Relaxed surfaces of MgIr3 (Imm2)

Miller indices refer to the conventional cell with roughly a = 8.9 Å, b = 2.8 Å, c = 4.8 Å. A slab's termination, or an adsorbate's site, needn't be the most stable one. Unless it was free, the lattice is the bulk crystal's, which may come from another functional.

A (100) slab (6 Ir and 2 Mg atoms), relaxed in RPBE with the first 4 atoms held:
8
Lattice="2.7798 0 0 0 4.8242 0 0 0 21.0563" pbc="T T F"
Ir 0 3.242 5.974
Ir 1.39 0.821 6.065
Mg 1.39 2.415 8.19
Ir 0 4.752 8.19
Ir 1.39 0.745 10.34
Ir 0 3.217 10.489
Ir 1.39 2.136 12.552
Mg 0 4.611 12.9

A (100) slab (6 Ir and 2 Mg atoms), relaxed in RPBE with the first 4 atoms held:
8
Lattice="2.7798 0 0 0 4.8242 0 0 0 21.0563" pbc="T T F"
Mg 0 4.684 5.685
Ir 1.39 2.215 5.985
Ir 0 3.248 8.086
Ir 1.39 0.836 8.19
Ir 0 4.815 10.345
Mg 1.39 2.466 10.365
Ir 1.39 0.875 12.48
Ir 0 3.304 12.571

A (100) slab with N added as an adsorbate (12 Ir, 4 Mg and 1 N atoms), relaxed in RPBE with the first 8 atoms held:
17
Lattice="-5.5596 0 0 -2.7798 -4.8242 0 0 0 21.0563" pbc="T T F"
Ir -5.56 -1.582 5.974
Ir -2.78 -1.582 5.974
Ir -6.95 -4.004 6.065
Ir -4.17 -4.004 6.065
Mg -4.17 -2.409 8.19
Mg -1.39 -2.409 8.19
Ir -5.56 -0.072 8.19
Ir -2.78 -0.072 8.19
Ir -6.963 -4.037 10.353
Ir -4.156 -4.037 10.353
Ir -5.56 -1.578 10.45
Ir -2.779 -1.605 10.456
Ir -6.973 -2.581 12.623
Ir -4.147 -2.58 12.623
Mg -2.779 -0.107 12.67
Mg -5.56 -0.046 12.882
N -5.559 -2.036 13.769

A (100) slab with O added as an adsorbate (12 Ir, 4 Mg and 1 O atoms), relaxed in RPBE with the first 8 atoms held:
17
Lattice="-5.5596 0 0 -2.7798 -4.8242 0 0 0 21.0563" pbc="T T F"
Ir -5.56 -1.582 5.974
Ir -2.78 -1.582 5.974
Ir -6.95 -4.004 6.065
Ir -4.17 -4.004 6.065
Mg -4.17 -2.409 8.19
Mg -1.39 -2.409 8.19
Ir -5.56 -0.072 8.19
Ir -2.78 -0.072 8.19
Ir -4.17 -4.073 10.321
Ir -6.95 -4.042 10.331
Ir -5.555 -1.583 10.495
Ir -2.784 -1.583 10.495
Ir -4.17 -2.734 12.503
Ir -6.95 -2.71 12.563
Mg -5.586 -0.302 12.973
Mg -2.754 -0.302 12.973
O -6.95 -4.163 13.944

A (100) slab with O added as an adsorbate (12 Ir, 4 Mg and 1 O atoms), relaxed in RPBE with the first 8 atoms held:
17
Lattice="-5.5596 0 0 -2.7798 -4.8242 0 0 0 21.0563" pbc="T T F"
Ir -5.56 -1.582 5.974
Ir -2.78 -1.582 5.974
Ir -6.95 -4.004 6.065
Ir -4.17 -4.004 6.065
Mg -4.17 -2.409 8.19
Mg -1.39 -2.409 8.19
Ir -5.56 -0.072 8.19
Ir -2.78 -0.072 8.19
Ir -6.954 -4.027 10.348
Ir -4.166 -4.027 10.348
Ir -2.78 -1.615 10.434
Ir -5.56 -1.583 10.462
Ir -4.09 -2.531 12.609
Ir -1.469 -2.531 12.609
Mg -2.78 -0.026 12.643
Mg -5.56 -0.058 12.9
O -5.56 -1.886 13.852
